Relaxed crystal structures

Sr8PbCu7F32 (Immm), relaxed in r2SCAN+U:
{"group": "Immm", "cell": {"a": 7.934, "b": 8.156, "c": 21.603}, "sites": [["Sr", "16o", 0.2472, 0.2419, 0.3724], ["Pb", "2a", 0, 0, 0], ["Cu", "2b", 0, 0.5, 0.5], ["Cu", "2c", 0.5, 0.5, 0], ["Cu", "2d", 0.5, 0, 0.5], ["Cu", "4i", 0, 0, 0.2458], ["Cu", "4j", 0.5, 0, 0.2475], ["F", "8l", 0, 0.1686, 0.4384], ["F", "8l", 0, 0.2126, 0.0715], ["F", "8l", 0, 0.3312, 0.1925], ["F", "8l", 0, 0.3324, 0.3133], ["F", "8m", 0.1695, 0, 0.3079], ["F", "8m", 0.1711, 0, 0.1849], ["F", "8m", 0.3232, 0, 0.439], ["F", "8m", 0.3236, 0, 0.0606]]}

Sr8Cu8BrF31 (Cm), relaxed in r2SCAN+U:
{"group": "Cm", "cell": {"a": 22.6, "b": 8.059, "c": 8.069, "beta": 109.32}, "sites": [["Sr", "4b", 0, 0.2387, 0], ["Sr", "4b", 0.0075, 0.249, 0.5118], ["Sr", "4b", 0.2539, 0.2479, 0.2869], ["Sr", "4b", 0.2593, 0.2472, 0.7934], ["Cu", "2a", 0.1285, 0, 0.401], ["Cu", "2a", 0.1313, 0, 0.8988], ["Cu", "2a", 0.381, 0, 0.6447], ["Cu", "2a", 0.3822, 0, 0.1577], ["Cu", "2a", 0.6325, 0, 0.885], ["Cu", "2a", 0.6459, 0, 0.4569], ["Cu", "2a", 0.8795, 0, 0.1551], ["Cu", "2a", 0.8799, 0, 0.6371], ["Br", "2a", 0.5948, 0, 0.161], ["F", "2a", 0.0617, 0, 0.9762], ["F", "2a", 0.0771, 0, 0.6557], ["F", "2a", 0.1853, 0, 0.1424], ["F", "2a", 0.2008, 0, 0.8215], ["F", "2a", 0.3146, 0, 0.4267], ["F", "2a", 0.324, 0, 0.7736], ["F", "2a", 0.4391, 0, 0.519], ["F", "2a", 0.4469, 0, 0.8643], ["F", "2a", 0.5713, 0, 0.5116], ["F", "2a", 0.6928, 0, 0.6969], ["F", "2a", 0.7203, 0, 0.4016], ["F", "2a", 0.8164, 0, 0.9334], ["F", "2a", 0.8207, 0, 0.2764], ["F", "2a", 0.9374, 0, 0.0282], ["F", "2a", 0.9445, 0, 0.3743], ["F", "4b", 0.0652, 0.1632, 0.3151], ["F", "4b", 0.0697, 0.3262, 0.8128], ["F", "4b", 0.1901, 0.1713, 0.4833], ["F", "4b", 0.1943, 0.3274, 0.9808], ["F", "4b", 0.3205, 0.1698, 0.1044], ["F", "4b", 0.3218, 0.3228, 0.6011], ["F", "4b", 0.4428, 0.3328, 0.6935], ["F", "4b", 0.4441, 0.1686, 0.2018]]}

Sr8Cu8ClF31 (Cm), relaxed in r2SCAN+U:
{"group": "Cm", "cell": {"a": 22.6, "b": 8.048, "c": 8.032, "beta": 109.44}, "sites": [["Sr", "4b", 0, 0.2412, 0], ["Sr", "4b", 0.0054, 0.249, 0.5087], ["Sr", "4b", 0.2531, 0.2477, 0.2812], ["Sr", "4b", 0.2564, 0.2485, 0.7855], ["Cu", "2a", 0.1274, 0, 0.3957], ["Cu", "2a", 0.1296, 0, 0.8947], ["Cu", "2a", 0.3796, 0, 0.6423], ["Cu", "2a", 0.3803, 0, 0.15], ["Cu", "2a", 0.6299, 0, 0.8861], ["Cu", "2a", 0.641, 0, 0.4381], ["Cu", "2a", 0.8782, 0, 0.1486], ["Cu", "2a", 0.8783, 0, 0.6359], ["Cl", "2a", 0.5898, 0, 0.1543], ["F", "2a", 0.0609, 0, 0.976], ["F", "2a", 0.0745, 0, 0.652], ["F", "2a", 0.1846, 0, 0.1376], ["F", "2a", 0.1982, 0, 0.8135], ["F", "2a", 0.3141, 0, 0.421], ["F", "2a", 0.3213, 0, 0.7673], ["F", "2a", 0.4383, 0, 0.519], ["F", "2a", 0.4447, 0, 0.8646], ["F", "2a", 0.5677, 0, 0.4992], ["F", "2a", 0.689, 0, 0.68], ["F", "2a", 0.7147, 0, 0.3796], ["F", "2a", 0.8147, 0, 0.9256], ["F", "2a", 0.8193, 0, 0.2698], ["F", "2a", 0.9365, 0, 0.0232], ["F", "2a", 0.9431, 0, 0.3698], ["F", "4b", 0.0645, 0.165, 0.3132], ["F", "4b", 0.0675, 0.3267, 0.8115], ["F", "4b", 0.1889, 0.1714, 0.4754], ["F", "4b", 0.1919, 0.3285, 0.9757], ["F", "4b", 0.3185, 0.17, 0.0962], ["F", "4b", 0.3192, 0.3247, 0.5949], ["F", "4b", 0.4409, 0.332, 0.6921], ["F", "4b", 0.4422, 0.169, 0.1982]]}

Sr8PbCu7F32 (Immm), relaxed in r2SCANh:
{"group": "Immm", "cell": {"a": 7.924, "b": 8.147, "c": 21.556}, "sites": [["Sr", "16o", 0.2471, 0.2419, 0.3724], ["Pb", "2a", 0, 0, 0], ["Cu", "2b", 0, 0.5, 0.5], ["Cu", "2c", 0.5, 0.5, 0], ["Cu", "2d", 0.5, 0, 0.5], ["Cu", "4i", 0, 0, 0.2459], ["Cu", "4j", 0.5, 0, 0.2474], ["F", "8l", 0, 0.1677, 0.4384], ["F", "8l", 0, 0.2117, 0.0718], ["F", "8l", 0, 0.332, 0.1927], ["F", "8l", 0, 0.3332, 0.3133], ["F", "8m", 0.1687, 0, 0.3079], ["F", "8m", 0.1704, 0, 0.185], ["F", "8m", 0.3243, 0, 0.0605], ["F", "8m", 0.3243, 0, 0.439]]}

Sr8Cu8BrF31 (Cm), relaxed in r2SCANh:
{"group": "Cm", "cell": {"a": 22.546, "b": 8.048, "c": 8.064, "beta": 109.33}, "sites": [["Sr", "4b", 0, 0.2386, 0], ["Sr", "4b", 0.0073, 0.249, 0.5118], ["Sr", "4b", 0.254, 0.2479, 0.2855], ["Sr", "4b", 0.2592, 0.2472, 0.792], ["Cu", "2a", 0.1286, 0, 0.4], ["Cu", "2a", 0.1312, 0, 0.8982], ["Cu", "2a", 0.381, 0, 0.6443], ["Cu", "2a", 0.3821, 0, 0.156], ["Cu", "2a", 0.6323, 0, 0.8844], ["Cu", "2a", 0.6459, 0, 0.4561], ["Cu", "2a", 0.8795, 0, 0.1541], ["Cu", "2a", 0.8799, 0, 0.6377], ["Br", "2a", 0.5944, 0, 0.1611], ["F", "2a", 0.0622, 0, 0.9776], ["F", "2a", 0.0764, 0, 0.6573], ["F", "2a", 0.1858, 0, 0.1397], ["F", "2a", 0.2001, 0, 0.8189], ["F", "2a", 0.3152, 0, 0.4259], ["F", "2a", 0.3234, 0, 0.7702], ["F", "2a", 0.4396, 0, 0.5214], ["F", "2a", 0.4463, 0, 0.8641], ["F", "2a", 0.5716, 0, 0.5116], ["F", "2a", 0.6931, 0, 0.6948], ["F", "2a", 0.7199, 0, 0.3992], ["F", "2a", 0.8169, 0, 0.9323], ["F", "2a", 0.8202, 0, 0.2727], ["F", "2a", 0.9377, 0, 0.0297], ["F", "2a", 0.944, 0, 0.3733], ["F", "4b", 0.0653, 0.1626, 0.3159], ["F", "4b", 0.0696, 0.3271, 0.8126], ["F", "4b", 0.1902, 0.1704, 0.4813], ["F", "4b", 0.1941, 0.3284, 0.9792], ["F", "4b", 0.3204, 0.1689, 0.1023], ["F", "4b", 0.3217, 0.3239, 0.5997], ["F", "4b", 0.4427, 0.3335, 0.694], ["F", "4b", 0.444, 0.1679, 0.2018]]}

Sr8CaCu7F32 (Immm), relaxed in r2SCAN+U:
{"group": "Immm", "cell": {"a": 7.889, "b": 8.095, "c": 21.537}, "sites": [["Sr", "16o", 0.2493, 0.2447, 0.3734], ["Ca", "2a", 0, 0, 0], ["Cu", "2b", 0, 0.5, 0.5], ["Cu", "2c", 0.5, 0.5, 0], ["Cu", "2d", 0.5, 0, 0.5], ["Cu", "4i", 0, 0, 0.2475], ["Cu", "4j", 0.5, 0, 0.248], ["F", "8l", 0, 0.1702, 0.4387], ["F", "8l", 0, 0.1961, 0.0681], ["F", "8l", 0, 0.3303, 0.1915], ["F", "8l", 0, 0.3315, 0.3131], ["F", "8m", 0.1709, 0, 0.3095], ["F", "8m", 0.1721, 0, 0.1864], ["F", "8m", 0.3199, 0, 0.0596], ["F", "8m", 0.325, 0, 0.4387]]}

Sr8Cu7HgF32 (Immm), relaxed in r2SCAN+U:
{"group": "Immm", "cell": {"a": 7.963, "b": 8.086, "c": 21.436}, "sites": [["Sr", "16o", 0.2477, 0.2546, 0.3736], ["Cu", "2a", 0, 0, 0], ["Cu", "2b", 0, 0.5, 0.5], ["Cu", "2c", 0.5, 0.5, 0], ["Cu", "4i", 0, 0, 0.2511], ["Cu", "4j", 0.5, 0, 0.2526], ["Hg", "2d", 0.5, 0, 0.5], ["F", "8l", 0, 0.1689, 0.3124], ["F", "8l", 0, 0.1697, 0.1903], ["F", "8l", 0, 0.2985, 0.0674], ["F", "8l", 0, 0.3306, 0.4383], ["F", "8m", 0.1744, 0, 0.0615], ["F", "8m", 0.1737, 0, 0.4387], ["F", "8m", 0.3294, 0, 0.3141], ["F", "8m", 0.33, 0, 0.1906]]}

Sr8Cu7CdF32 (Immm), relaxed in r2SCAN+U:
{"group": "Immm", "cell": {"a": 7.926, "b": 8.073, "c": 21.461}, "sites": [["Sr", "16o", 0.2488, 0.2543, 0.3737], ["Cu", "2a", 0, 0, 0], ["Cu", "2b", 0, 0.5, 0.5], ["Cu", "2c", 0.5, 0.5, 0], ["Cu", "4i", 0, 0, 0.2514], ["Cu", "4j", 0.5, 0, 0.2522], ["Cd", "2d", 0.5, 0, 0.5], ["F", "8l", 0, 0.169, 0.3127], ["F", "8l", 0, 0.17, 0.1906], ["F", "8l", 0, 0.3056, 0.0671], ["F", "8l", 0, 0.3299, 0.4385], ["F", "8m", 0.1741, 0, 0.0615], ["F", "8m", 0.1768, 0, 0.4395], ["F", "8m", 0.3284, 0, 0.3135], ["F", "8m", 0.3294, 0, 0.1902]]}

Sr8Cu7BeF32 (Immm), relaxed in r2SCAN+U:
{"group": "Immm", "cell": {"a": 7.945, "b": 7.998, "c": 21.08}, "sites": [["Sr", "16o", 0.2472, 0.2525, 0.1238], ["Cu", "2a", 0, 0, 0], ["Cu", "2b", 0, 0.5, 0.5], ["Cu", "2c", 0.5, 0.5, 0], ["Cu", "4i", 0, 0, 0.2502], ["Cu", "4j", 0.5, 0, 0.2483], ["Be", "2d", 0.5, 0, 0.5], ["F", "8l", 0, 0.1691, 0.0622], ["F", "8l", 0, 0.1694, 0.4379], ["F", "8l", 0, 0.3284, 0.3136], ["F", "8l", 0, 0.3295, 0.1892], ["F", "8m", 0.1713, 0, 0.313], ["F", "8m", 0.1717, 0, 0.1879], ["F", "8m", 0.3283, 0, 0.062], ["F", "8m", 0.3509, 0, 0.4445]]}

Sr8Cu7MgF32 (Immm), relaxed in r2SCAN+U:
{"group": "Immm", "cell": {"a": 7.928, "b": 8.011, "c": 21.33}, "sites": [["Sr", "16o", 0.2488, 0.249, 0.1252], ["Cu", "2a", 0, 0, 0], ["Cu", "2b", 0, 0.5, 0.5], ["Cu", "2c", 0.5, 0.5, 0], ["Cu", "4i", 0, 0, 0.251], ["Cu", "4j", 0.5, 0, 0.2503], ["Mg", "2d", 0.5, 0, 0.5], ["F", "8l", 0, 0.17, 0.3127], ["F", "8l", 0, 0.1707, 0.1894], ["F", "8l", 0, 0.3272, 0.0625], ["F", "8l", 0, 0.3288, 0.4384], ["F", "8m", 0.172, 0, 0.0618], ["F", "8m", 0.1757, 0, 0.4395], ["F", "8m", 0.3283, 0, 0.312], ["F", "8m", 0.3286, 0, 0.1884]]}

Sr8Cu7ZnF32 (Immm), relaxed in r2SCAN+U:
{"group": "Immm", "cell": {"a": 7.957, "b": 8.009, "c": 21.307}, "sites": [["Sr", "16o", 0.2497, 0.2491, 0.1252], ["Cu", "2a", 0, 0, 0], ["Cu", "2b", 0, 0.5, 0.5], ["Cu", "2c", 0.5, 0.5, 0], ["Cu", "4i", 0, 0, 0.2505], ["Cu", "4j", 0.5, 0, 0.2504], ["Zn", "2d", 0.5, 0, 0.5], ["F", "8l", 0, 0.1701, 0.3124], ["F", "8l", 0, 0.1706, 0.1889], ["F", "8l", 0, 0.325, 0.0629], ["F", "8l", 0, 0.3293, 0.4382], ["F", "8m", 0.1715, 0, 0.0618], ["F", "8m", 0.1736, 0, 0.4389], ["F", "8m", 0.3291, 0, 0.1884], ["F", "8m", 0.3288, 0, 0.3122]]}

BaSr7Cu8F32 (I422), relaxed in r2SCAN+U:
{"group": "I422", "cell": {"a": 8.039, "c": 21.345}, "sites": [["Ba", "2a", 0, 0, 0], ["Sr", "2b", 0, 0, 0.5], ["Sr", "4c", 0, 0.5, 0], ["Sr", "4d", 0, 0.5, 0.25], ["Sr", "4e", 0, 0, 0.2509], ["Cu", "16k", 0.2451, 0.2483, 0.6264], ["F", "16k", 0.0724, 0.2515, 0.3146], ["F", "16k", 0.0759, 0.2629, 0.9325], ["F", "16k", 0.0865, 0.2477, 0.4382], ["F", "16k", 0.0873, 0.248, 0.81]]}
